Relaxed structures from a DFT study of interstitial H near the interface of amorphous HfO2 on amorphous InGa3Zn2O8

They can include metastable forms and reference structures, such as a clean host or a free molecule. Learned potentials proposed many of the starting structures, and made any amorphous part.

A periodic cell (Ga30HHf40In10O160Zn20, charge +1), relaxed in r2SCAN:
261
Lattice="11 0 0 0 11 0 0 0 25.96" pbc="T T T"
Ga 0.871 4.841 0.197
O 0.629 1.326 0.385
Ga 1.821 9.336 0.55
O 4.291 10.98 0.648
O 4.526 5.716 0.706
O 0.572 8.007 0.784
O 3.47 8.445 0.896
Zn 4.767 1.876 1.01
O 10.27 5.82 0.956
In 9.745 2.458 1.126
O 7.68 9.959 1.305
Zn 7.282 0.841 1.736
O 1.842 5.494 1.679
O 7.182 5.865 1.721
Zn 7.083 7.968 1.803
In 9.775 9.822 1.829
O 1.026 10.345 1.923
Ga 1.405 1.283 2.134
O 6.236 2.606 2.132
Zn 5.732 4.561 2.104
Ga 4.504 9.768 2.09
O 3.158 2.018 2.181
Ga 0.514 6.764 2.266
O 9.048 7.792 2.318
O 0.589 3.03 2.389
O 9.327 0.86 2.471
Ga 8.898 5.601 2.538
In 3.474 6.76 2.457
O 8.888 3.72 2.577
Zn 2.642 3.832 2.708
O 5.236 8.075 2.85
O 5.765 0.051 2.987
O 1.713 7.853 3.142
O 4.25 4.902 3.367
O 3.335 10.162 3.46
Zn 7.557 2.841 3.648
O 10.595 5.797 3.562
Zn 4.048 0.996 3.718
Ga 1.496 9.656 3.726
Ga 0.178 4.073 3.898
O 10.307 9.647 3.979
O 1.175 0.752 4.052
O 8.175 6.06 4.285
In 10.089 0.801 4.508
In 9.072 7.951 4.487
Ga 6.749 10.652 4.474
O 1.914 4.277 4.562
Ga 5.454 7.88 4.708
O 7.109 8.886 4.673
O 8.02 0.989 4.926
O 3.479 6.904 4.862
O 10.249 2.967 5.035
O 6.587 3.57 5.088
Ga 3.483 5.056 5.165
O 3.683 1.976 5.266
Ga 7.218 5.192 5.549
O 1.626 9.325 5.584
O 5.895 6.436 5.716
O 5.876 0.251 5.975
In 1.905 1.243 6.018
Ga 2.767 8.031 6.115
Zn 5.064 2.898 6.179
O 4.583 8.699 6.328
O 9.749 7.907 6.449
O 10.826 0.334 6.543
Zn 0.025 9.323 6.681
Ga 7.47 1.116 6.768
Ga 10.449 3.405 6.808
O 4.085 4.533 6.84
Ga 4.747 10.383 7.109
O 1.061 2.656 7.314
O 7.948 5.193 7.267
O 10.544 5.155 7.287
O 3.039 0.021 7.389
Zn 5.667 7.241 7.41
O 6.327 2.332 7.57
O 9.098 2.316 7.571
Ga 9.13 6.621 7.612
O 2.044 7.445 7.699
O 8.335 10.761 7.773
Ga 9.952 0.631 8.211
O 7.418 7.653 8.221
Zn 0.939 5.894 8.266
O 5.797 10.41 8.601
In 7.702 3.615 8.678
O 0.395 9.853 8.651
Ga 4.22 4.675 8.774
Ga 7.46 9.428 8.842
O 4.559 6.666 8.879
Ga 2.208 10.353 8.9
Zn 1.779 2.675 9.017
O 3.784 2.874 9.132
Zn 5.494 1.526 9.166
O 10.215 6.921 9.198
Ga 2.864 7.404 9.433
O 6.022 4.632 9.585
O 2.381 5.479 9.584
O 3.479 9.19 9.558
O 1.97 0.793 9.973
O 9.937 1.028 10.045
Ga 10.729 8.714 10.003
O 7.194 2.058 10.088
O 8.956 9.355 10.12
In 6.348 6.652 10.175
O 8.878 4.174 10.444
O 6.439 8.841 10.473
O 1.353 7.868 10.579
Ga 9.573 5.887 10.664
Ga 4.879 9.892 10.667
O 4.869 0.712 10.773
O 1.15 3.164 10.76
Ga 8.325 0.932 10.999
Zn 0.519 0.482 11.159
In 3.356 2.022 11.175
O 8.17 6.876 11.178
Ga 1.866 4.837 11.399
Zn 7.246 3.476 11.562
O 3.564 4.053 11.663
O 10.998 5.354 11.672
Ga 7.964 8.817 11.675
O 0.106 9.638 11.838
O 5.116 6.699 11.864
In 10.296 3.149 11.997
O 7.699 10.693 12.204
O 4.519 9.376 12.381
O 8.389 2.101 12.494
Ga 4.77 5.073 12.504
Ga 1.165 8.082 12.473
O 2.124 6.367 12.796
O 2.88 0.993 12.922
O 0.046 1.321 12.859
O 6.237 4.099 12.993
Zn 5.706 8.075 13.187
O 1.325 3.79 13.322
O 10.611 7.459 13.39
O 7.605 8.268 13.37
Zn 10.381 10.415 13.452
Zn 3.482 10.255 13.623
O 9.725 4.22 13.773
Hf 0.251 5.565 13.841
O 2.138 8.648 14.049
Hf 7.447 0.819 14.069
Hf 1.655 2.03 14.072
O 4.286 5.26 14.34
Zn 8.954 7.524 14.512
O 5.779 2.019 14.714
Hf 3.191 6.941 14.679
O 8.921 10.677 14.728
O 4.931 7.957 14.968
Hf 5.665 4.002 15.054
O 0.467 10.677 15.069
O 8.542 2.148 15.31
O 1.664 5.702 15.332
O 6.138 10.616 15.29
O 3.152 2.55 15.469
O 3.291 10.637 15.515
O 7.263 5.062 15.591
O 10.063 5.984 15.587
Hf 9.088 4.136 15.745
O 0.559 2.07 15.776
Hf 9.978 0.835 16.087
Hf 4.641 0.989 16.106
O 7.971 7.918 16.132
Hf 1.595 9.446 16.128
Hf 6.178 8.85 16.418
O 2.724 7.661 16.596
O 0.013 8.114 16.718
O 10.966 4.092 16.96
Hf 0.691 6.207 17.044
Hf 1.879 2.99 17.129
O 5.402 3.917 17.06
O 5.491 7.159 17.547
O 10.068 10.383 17.515
O 5.96 1.189 17.646
O 8.452 4.256 17.68
Hf 9.143 8.482 17.731
Hf 6.839 5.588 17.803
O 3.494 1.837 17.864
O 9.538 1.825 17.87
O 4.946 9.687 17.949
O 7.477 9.659 17.938
O 2.151 10.102 17.881
O 2.179 4.823 17.994
Hf 3.696 8.052 18.427
O 1.045 1.838 18.585
O 8.246 6.82 18.65
Hf 5.263 2.812 18.826
Hf 10.1 3.635 18.817
O 10.77 5.746 18.861
O 1.671 7.502 18.987
Hf 6.386 10.892 19.213
Hf 10.043 0.418 19.25
Hf 2.63 0.493 19.288
O 6.091 4.723 19.449
O 10.137 8.408 19.547
O 3.847 6.422 19.666
O 6.89 2.073 19.858
Hf 1.791 5.605 19.906
O 4.575 0.932 20.006
O 3.249 9.397 20.097
O 0.751 10.764 20.139
O 8.353 10.783 20.125
O 8.87 4.524 20.175
O 0.702 3.91 20.331
O 4.102 3.443 20.404
Hf 9.483 6.492 20.4
O 9.783 2.103 20.474
Hf 0.981 8.755 20.504
O 6.149 9.788 21.008
O 2.267 1.593 21.145
Hf 7.707 3.301 21.208
Hf 4.737 5.295 21.172
O 0.419 6.771 21.254
O 8.043 7.642 21.279
Hf 0.472 2.328 21.545
O 2.664 5.559 21.747
Hf 8.146 9.573 21.796
Hf 4.355 9.03 21.869
O 10.286 9.455 21.928
Hf 4.038 2.009 21.97
O 6.623 4.815 21.997
O 5.305 7.159 21.992
O 2.282 8.418 22.162
H 6.333 0.994 22.26
O 9.123 5.646 22.402
O 6.193 1.931 22.477
O 4.196 10.965 22.511
O 4.277 3.905 22.895
Hf 7.245 6.631 22.912
O 8.595 2.837 22.989
O 0.404 3.492 23.138
Hf 1.622 6.734 23.069
O 0.39 0.938 23.238
O 7.268 8.637 23.497
O 8.663 10.736 23.475
Hf 10.664 10.135 23.744
Hf 9.605 4.424 23.928
O 3.121 1.703 24.002
O 0.305 8.178 23.953
O 4.301 8.923 24.01
O 5.808 5.938 24.441
O 3.12 6.343 24.381
Hf 7.137 2.205 24.504
O 0.312 5.779 24.52
Hf 3.906 10.859 24.555
O 6.082 0.288 24.664
Hf 1.227 2.181 24.669
O 8.531 6.439 24.679
Hf 4.14 4.465 24.787
O 1.918 10.267 24.941
Hf 7.491 9.923 25.14
O 8.035 3.902 25.182
Hf 4.643 7.438 25.346
O 5.411 2.975 25.403
Hf 10.19 7.349 25.404
O 10.666 3.491 25.538
O 2.325 3.817 25.454
O 9.598 9.395 25.509
Zn 7.179 5.504 25.823
O 8.22 1.266 25.895
O 6.323 8.332 25.948

A periodic cell (Ga30HHf40In10O160Zn20, net moment 1 μB), relaxed in r2SCAN:
261
Lattice="11 0 0 0 11 0 0 0 25.96" pbc="T T T"
O 6.298 8.372 0.01
Ga 0.874 4.843 0.18
O 0.645 1.329 0.379
Ga 1.822 9.348 0.544
O 4.52 5.737 0.73
O 4.274 10.985 0.658
O 0.579 8.013 0.795
O 10.269 5.823 0.949
O 3.463 8.453 0.911
Zn 4.767 1.882 0.984
In 9.753 2.443 1.103
O 7.686 9.969 1.327
Zn 7.281 0.859 1.718
O 1.836 5.489 1.677
O 7.185 5.862 1.709
Zn 7.082 7.968 1.792
In 9.782 9.819 1.827
O 1.038 10.349 1.932
Ga 1.41 1.281 2.13
O 6.217 2.616 2.139
Zn 5.713 4.572 2.068
Ga 4.502 9.768 2.089
O 3.161 2.021 2.181
Ga 0.516 6.763 2.263
O 9.043 7.786 2.327
O 0.591 3.021 2.39
O 9.344 0.86 2.474
Ga 8.9 5.602 2.523
In 3.473 6.759 2.453
O 8.896 3.718 2.558
Zn 2.636 3.834 2.7
O 5.234 8.073 2.86
O 5.767 0.053 2.985
O 1.713 7.843 3.159
O 4.246 4.896 3.373
O 3.343 10.158 3.475
Zn 7.549 2.862 3.623
O 10.594 5.793 3.558
Zn 4.057 1.002 3.706
Ga 1.505 9.651 3.729
Ga 0.171 4.067 3.889
O 10.312 9.638 3.986
O 1.178 0.747 4.062
O 8.177 6.047 4.282
In 10.089 0.796 4.504
In 9.069 7.944 4.485
Ga 6.75 10.642 4.465
O 1.905 4.265 4.566
Ga 5.451 7.872 4.712
O 7.107 8.877 4.686
O 8.022 0.969 4.932
O 3.478 6.894 4.875
O 10.243 2.963 5.033
O 6.606 3.552 5.099
Ga 3.475 5.044 5.162
O 3.689 1.968 5.267
Ga 7.221 5.184 5.546
O 1.627 9.316 5.594
O 5.898 6.426 5.719
O 5.873 0.232 5.974
In 1.909 1.237 6.015
Ga 2.762 8.019 6.124
Zn 5.067 2.894 6.173
O 4.579 8.685 6.341
O 9.743 7.895 6.451
O 10.821 0.325 6.551
Zn 0.017 9.316 6.677
Ga 7.458 1.101 6.762
Ga 10.449 3.395 6.803
O 4.081 4.523 6.841
Ga 4.746 10.372 7.113
O 1.063 2.651 7.309
O 10.541 5.144 7.292
O 7.945 5.184 7.268
O 3.038 0.014 7.394
Zn 5.663 7.226 7.414
O 6.317 2.316 7.571
O 9.095 2.309 7.567
Ga 9.125 6.612 7.617
O 2.041 7.427 7.709
O 8.32 10.748 7.776
Ga 9.934 0.624 8.206
O 7.412 7.641 8.227
Zn 0.936 5.878 8.275
O 5.785 10.398 8.615
In 7.698 3.6 8.67
O 0.394 9.823 8.654
Ga 4.212 4.661 8.775
O 4.553 6.65 8.883
Ga 7.453 9.415 8.852
Ga 2.2 10.334 8.896
Zn 1.774 2.658 9.017
O 3.775 2.863 9.144
Zn 5.469 1.531 9.176
O 10.209 6.903 9.206
Ga 2.858 7.388 9.446
O 6.018 4.616 9.583
O 2.375 5.463 9.595
O 3.469 9.175 9.564
O 1.953 0.775 9.966
O 9.918 1.006 10.037
Ga 10.723 8.694 10.011
O 7.184 2.041 10.079
O 8.95 9.332 10.125
In 6.335 6.637 10.185
O 8.872 4.16 10.437
O 6.433 8.827 10.481
O 1.346 7.843 10.595
Ga 9.565 5.871 10.672
Ga 4.874 9.887 10.665
O 4.845 0.709 10.781
O 1.141 3.144 10.757
Ga 8.313 0.925 11.008
Zn 0.498 0.452 11.145
In 3.316 2 11.203
O 8.158 6.858 11.184
Ga 1.851 4.809 11.409
Zn 7.22 3.468 11.539
O 3.549 4.029 11.683
O 10.985 5.327 11.682
Ga 7.96 8.802 11.687
O 5.083 6.689 11.859
O 0.089 9.611 11.851
In 10.273 3.146 12.012
O 7.698 10.677 12.208
O 4.519 9.372 12.379
O 8.349 2.102 12.495
Ga 4.74 5.068 12.522
Ga 1.142 8.05 12.488
O 10.978 1.296 12.819
O 2.115 6.33 12.815
O 2.808 0.943 12.92
O 6.242 4.128 12.969
Zn 5.695 8.062 13.183
O 1.288 3.727 13.33
O 10.592 7.416 13.395
O 7.598 8.243 13.381
Zn 10.366 10.412 13.46
Zn 3.465 10.228 13.625
O 9.708 4.204 13.8
Hf 0.251 5.528 13.864
Hf 7.412 0.81 14.078
Hf 1.563 1.945 14.099
O 2.11 8.628 14.051
O 4.298 5.246 14.367
Zn 8.925 7.455 14.534
O 5.726 2.026 14.698
Hf 3.178 6.929 14.701
O 8.919 10.681 14.729
Hf 5.737 4.019 15.038
O 4.917 7.947 14.958
O 0.527 10.803 15.043
O 8.464 2.143 15.328
O 6.12 10.617 15.256
O 1.659 5.679 15.362
O 3.034 2.45 15.491
O 3.299 10.585 15.517
O 7.326 5.069 15.58
O 10.07 5.965 15.604
O 0.4 2.201 15.757
Hf 9.131 4.098 15.797
Hf 9.937 0.859 16.099
Hf 4.601 0.99 16.108
Hf 1.566 9.471 16.14
O 7.948 7.878 16.156
Hf 6.162 8.863 16.409
O 2.698 7.682 16.595
O 10.988 8.125 16.695
O 5.409 3.945 17.023
O 10.959 4.136 17.045
Hf 1.83 3.006 17.144
Hf 0.686 6.226 17.076
O 5.469 7.19 17.542
O 10.105 10.398 17.496
O 5.947 1.209 17.608
O 8.44 4.289 17.709
Hf 9.129 8.506 17.738
Hf 6.846 5.638 17.794
O 3.492 1.881 17.884
O 9.515 1.851 17.875
O 4.927 9.722 17.899
O 7.48 9.705 17.872
O 2.137 10.121 17.878
O 2.185 4.84 18.012
Hf 3.682 8.087 18.428
O 1.037 1.812 18.561
O 8.227 6.862 18.684
Hf 5.279 2.844 18.797
Hf 10.06 3.665 18.887
O 10.749 5.778 18.898
O 1.653 7.523 18.976
Hf 10.059 0.434 19.245
Hf 6.392 10.918 19.2
Hf 2.662 0.511 19.306
O 6.065 4.783 19.41
O 10.141 8.441 19.534
O 3.835 6.475 19.683
O 6.914 2.11 19.801
Hf 1.777 5.633 19.919
O 4.62 0.934 19.987
O 3.23 9.431 20.082
O 8.354 10.784 20.08
O 8.852 4.545 20.247
O 0.764 10.802 20.163
O 0.719 3.913 20.323
O 4.175 3.443 20.421
Hf 9.455 6.53 20.44
O 9.829 2.099 20.466
Hf 0.964 8.785 20.508
O 6.093 9.657 20.838
O 2.347 1.61 21.131
Hf 4.746 5.32 21.168
Hf 7.646 3.27 21.266
O 0.408 6.8 21.263
O 8.064 7.723 21.329
Hf 0.539 2.301 21.528
O 2.657 5.58 21.745
Hf 4.366 9.036 21.845
Hf 8.083 9.697 21.83
O 10.263 9.51 21.926
Hf 4.18 2.004 21.982
O 6.645 4.894 21.974
O 5.289 7.166 22.025
H 6.884 0.573 22.145
O 2.279 8.438 22.147
O 6.226 2.108 22.504
O 9.134 5.714 22.459
O 4.248 10.956 22.51
O 4.26 3.954 22.893
Hf 7.238 6.696 22.927
O 8.687 2.816 22.953
O 0.464 3.48 23.123
Hf 1.63 6.758 23.07
O 0.437 0.937 23.224
O 7.168 8.734 23.485
O 8.717 10.745 23.559
Hf 10.687 10.146 23.746
Hf 9.652 4.393 23.873
O 0.309 8.189 23.95
O 3.167 1.705 24.003
O 4.278 8.921 24.011
Hf 7.118 2.218 24.437
O 3.105 6.356 24.401
O 0.313 5.783 24.511
O 5.795 5.96 24.459
Hf 3.933 10.858 24.548
O 6.082 0.315 24.712
Hf 1.268 2.177 24.659
O 8.474 6.597 24.717
Hf 4.147 4.484 24.776
O 1.925 10.282 24.942
O 8.031 3.95 25.072
Hf 7.502 9.95 25.159
Hf 4.639 7.456 25.348
O 5.424 3.005 25.406
Hf 10.193 7.356 25.402
O 10.677 3.49 25.523
O 2.337 3.819 25.46
O 9.621 9.404 25.548
Zn 7.203 5.517 25.804
O 8.214 1.309 25.905

A periodic cell (Ga30HHf40In10O160Zn20, charge +1), relaxed in r2SCAN:
261
Lattice="11 0 0 0 11 0 0 0 25.96" pbc="T T T"
O 6.195 8.546 0.012
Ga 0.862 4.863 0.144
O 0.622 1.379 0.449
Ga 1.718 9.353 0.51
O 4.28 0.012 0.676
O 4.503 5.75 0.695
O 3.359 8.46 0.84
O 10.333 5.928 0.879
Zn 4.828 1.895 0.978
O 0.132 8.37 1.028
In 9.776 2.459 1.118
O 7.993 9.874 1.13
O 1.805 5.584 1.616
Zn 7.388 0.783 1.661
O 7.167 5.837 1.676
Zn 7.08 7.94 1.704
Ga 4.546 9.765 2.041
In 9.869 9.79 2.028
O 1.201 10.422 1.992
O 6.223 2.636 2.144
Zn 5.703 4.566 2.067
Ga 1.455 1.329 2.165
O 3.203 2.064 2.183
Ga 0.472 6.824 2.272
O 0.629 3.072 2.413
In 3.463 6.768 2.408
O 9.35 0.872 2.498
O 8.906 7.706 2.474
O 8.907 3.757 2.551
Ga 8.832 5.649 2.625
Zn 2.63 3.87 2.71
O 5.225 8.063 2.802
O 5.934 0.005 2.864
O 1.739 7.904 3.074
O 4.237 4.934 3.355
O 10.585 5.817 3.538
O 3.52 10.173 3.539
Zn 7.553 2.87 3.612
Zn 4.138 1.056 3.675
Ga 1.695 9.704 3.733
Ga 0.172 4.106 3.907
O 1.2 0.753 4.095
O 10.172 9.664 4.116
O 8.19 5.985 4.397
Ga 6.754 10.651 4.462
In 10.095 0.822 4.552
O 1.908 4.332 4.566
In 8.945 7.948 4.591
Ga 5.366 7.872 4.693
O 7.008 8.877 4.744
O 8.017 0.979 4.944
O 3.455 6.935 4.853
O 10.252 2.986 5.041
O 6.588 3.527 5.1
O 3.688 2.013 5.224
Ga 3.494 5.079 5.164
Ga 7.157 5.154 5.607
O 1.62 9.3 5.564
O 5.842 6.419 5.702
O 5.828 0.271 5.929
In 1.925 1.304 6.027
Zn 5.052 2.893 6.187
Ga 2.742 8.015 6.155
O 4.545 8.686 6.361
O 9.716 7.912 6.507
O 10.839 0.361 6.58
Zn 10.993 9.348 6.635
Ga 7.433 1.11 6.76
Ga 10.431 3.411 6.819
O 4.075 4.531 6.844
Ga 4.729 10.386 7.087
O 1.073 2.716 7.309
O 7.89 5.194 7.322
O 10.5 5.159 7.311
O 3.021 0.031 7.38
Zn 5.641 7.238 7.404
O 6.303 2.319 7.581
O 9.085 2.321 7.579
Ga 9.098 6.61 7.649
O 2.014 7.417 7.721
O 8.308 10.757 7.764
Ga 9.917 0.628 8.216
O 7.379 7.651 8.235
Zn 0.908 5.871 8.298
O 0.379 9.821 8.65
O 5.778 10.422 8.578
In 7.679 3.594 8.696
Ga 4.199 4.658 8.787
Ga 7.428 9.429 8.846
O 4.534 6.646 8.879
Ga 2.183 10.34 8.882
Zn 1.756 2.663 9.028
O 3.761 2.858 9.146
Zn 5.458 1.505 9.175
O 10.188 6.902 9.232
Ga 2.842 7.385 9.455
O 5.995 4.61 9.62
O 2.357 5.458 9.61
O 3.453 9.178 9.553
O 1.94 0.775 9.966
O 9.901 1.011 10.047
Ga 10.707 8.693 10.005
O 7.162 2.036 10.092
O 8.928 9.341 10.125
In 6.313 6.644 10.177
O 8.857 4.159 10.461
O 6.398 8.843 10.479
O 1.333 7.844 10.602
Ga 9.543 5.875 10.697
Ga 4.829 9.874 10.693
O 4.835 0.693 10.788
O 1.121 3.138 10.77
Ga 8.295 0.919 11.012
Zn 0.482 0.448 11.141
In 3.313 1.992 11.2
O 8.131 6.865 11.188
Ga 1.837 4.8 11.423
Zn 7.197 3.465 11.546
O 3.539 4.019 11.697
O 10.968 5.328 11.699
Ga 7.93 8.806 11.679
O 5.058 6.693 11.854
O 0.08 9.608 11.855
In 10.249 3.145 12.007
O 7.669 10.677 12.211
O 4.455 9.353 12.399
O 8.333 2.097 12.502
Ga 4.732 5.07 12.518
Ga 1.131 8.049 12.495
O 10.972 1.295 12.824
O 2.102 6.34 12.831
O 2.817 0.94 12.936
O 6.252 4.16 12.984
Zn 5.666 8.06 13.18
O 1.292 3.747 13.322
O 10.575 7.414 13.409
O 7.565 8.25 13.375
Zn 10.378 10.396 13.467
Zn 3.417 10.213 13.662
O 9.71 4.188 13.819
Hf 0.239 5.528 13.876
Hf 7.408 0.802 14.068
Hf 1.554 1.964 14.069
O 2.079 8.623 14.092
O 4.3 5.249 14.372
Zn 8.908 7.461 14.503
O 5.727 2.04 14.677
Hf 3.168 6.923 14.707
O 8.915 10.664 14.716
Hf 5.745 4.029 15.033
O 4.906 7.951 14.968
O 0.537 10.776 15.058
O 8.462 2.127 15.324
O 6.097 10.617 15.257
O 1.661 5.659 15.373
O 3.031 2.457 15.474
O 7.338 5.053 15.622
O 10.073 5.941 15.628
O 3.283 10.574 15.577
O 0.395 2.199 15.732
Hf 9.145 4.068 15.813
Hf 9.945 0.838 16.071
Hf 4.592 1.004 16.067
O 7.948 7.885 16.13
Hf 1.556 9.454 16.19
Hf 6.159 8.852 16.403
O 2.706 7.665 16.608
O -0.001 8.09 16.717
O 5.405 3.95 17.038
Hf 1.828 2.99 17.115
O 10.961 4.106 17.063
Hf 0.69 6.188 17.087
O 5.503 7.153 17.534
O 10.165 10.365 17.462
O 5.923 1.205 17.574
O 8.454 4.247 17.743
Hf 9.129 8.483 17.702
O 9.532 1.827 17.846
Hf 6.861 5.588 17.804
O 7.513 9.725 17.842
O 3.478 1.87 17.865
O 2.188 4.796 18.007
O 4.963 9.658 17.972
O 2.165 10.007 17.992
Hf 3.713 8.015 18.434
O 1.054 1.757 18.543
O 8.263 6.833 18.657
Hf 5.251 2.831 18.786
Hf 10.069 3.638 18.906
O 10.771 5.734 18.933
O 1.666 7.443 18.968
Hf 6.408 10.943 19.146
Hf 10.08 0.413 19.203
Hf 2.647 0.527 19.29
O 6.154 4.692 19.461
O 10.119 8.446 19.536
O 3.875 6.349 19.598
O 6.894 2.064 19.762
Hf 1.803 5.578 19.921
O 4.597 0.906 19.952
O 8.376 10.79 20.059
O 3.255 9.209 20.224
O 0.751 10.778 20.199
O 8.898 4.527 20.306
O 9.877 2.061 20.413
O 4.147 3.461 20.413
O 0.765 3.865 20.358
Hf 9.464 6.501 20.449
Hf 0.946 8.745 20.428
O 6.165 9.752 20.869
O 2.354 1.552 21.144
Hf 7.541 3.3 21.214
Hf 4.754 5.342 21.184
O 0.416 6.795 21.278
O 8.011 7.677 21.267
Hf 0.545 2.228 21.524
O 2.715 5.769 21.738
Hf 8.14 9.618 21.728
Hf 4.516 9.125 21.831
Hf 4.182 2.05 22
O 6.64 4.952 21.995
O 5.293 7.219 21.996
O 10.186 9.421 22.013
O 1.786 8.768 22.356
O 4.329 0.017 22.527
O 6.186 2.224 22.471
O 9.123 5.792 22.525
O 8.726 2.809 22.804
O 4.202 4.014 22.879
Hf 7.24 6.714 22.96
O 0.51 3.398 23.127
Hf 1.639 6.799 23.119
H 9.091 0.661 23.204
O 8.229 0.219 23.264
O 0.345 0.865 23.253
O 7.181 8.819 23.403
Hf 0.346 9.855 23.583
Hf 9.696 4.318 23.772
O 3.179 1.724 23.996
O 4.199 8.939 23.969
Hf 7.126 2.172 24.329
O 0.225 5.812 24.359
O 3.128 6.327 24.373
O 5.809 6.01 24.463
O 0.931 8.143 24.598
Hf 4.021 10.897 24.565
O 6.087 0.315 24.748
Hf 1.274 2.103 24.687
Hf 4.143 4.473 24.789
O 8.391 6.807 24.791
O 9.699 9.418 24.829
O 8.028 3.969 24.905
O 1.963 10.485 24.995
Hf 7.598 9.969 25.068
Hf 4.613 7.478 25.331
O 5.445 2.994 25.359
O 2.309 3.819 25.441
Hf 10.194 7.388 25.379
O 10.662 3.524 25.502
Zn 7.254 5.477 25.775
O 8.248 1.329 25.87
